Relaxed surfaces of Li2Br7W4O8I3 (P-1)

Miller indices refer to the conventional cell with roughly a = 38.1 Å, b = 5.4 Å, c = 5.4 Å, alpha = 90.9°, beta = 90.0°, gamma = 90.0°. A slab's termination, or an adsorbate's site, needn't be the most stable one. Unless it was free, the lattice is the bulk crystal's, which may come from another functional.

A (100) slab (14 Br, 6 I, 4 Li, 16 O and 8 W atoms), relaxed in r2SCAN+rVV10:
48
Lattice="5.3752 0 0 -0.0019 5.3604 0 0 0 50.0502" pbc="T T F"
Br 1.277 2.694 7.376
Br 3.949 5.347 7.366
W 4.248 0.019 9.804
O 2.59 1.202 9.824
O 5.276 1.482 9.819
W 1.558 2.662 9.818
O 2.854 3.888 9.825
O 0.167 4.156 9.82
Br 1.283 2.69 12.271
I 3.944 5.349 12.47
I 1.231 0.001 15.454
I 3.919 2.672 15.455
O 5.106 1.253 18.12
O 2.419 1.421 18.12
W 3.694 2.689 18.14
O 5.285 3.916 18.12
O 2.597 4.117 18.12
W 1.005 5.347 18.14
Br 1.245 0.003 20.586
Br 3.93 2.67 20.586
Br 1.2 2.673 23.567
Br 3.887 5.354 23.567
Li 3.885 2.674 23.895
Li 1.196 5.353 23.895
Li 1.203 2.673 26.156
Li 3.889 5.354 26.156
Br 3.887 2.674 26.483
Br 1.198 5.354 26.483
Br 1.157 2.677 29.464
Br 3.843 5.344 29.464
W 4.082 0 31.91
O 2.49 1.229 31.93
O 5.177 1.431 31.93
W 1.393 2.658 31.91
O 2.669 3.926 31.93
O 5.356 4.094 31.93
I 1.168 2.675 34.595
I 3.856 5.346 34.596
I 1.142 5.358 37.58
Br 3.805 2.657 37.779
O 4.92 1.191 40.23
O 2.233 1.459 40.225
W 3.529 2.685 40.232
O 5.186 3.865 40.232
O 2.497 4.145 40.226
W 0.839 5.327 40.246
Br 1.138 0 42.684
Br 3.81 2.653 42.674
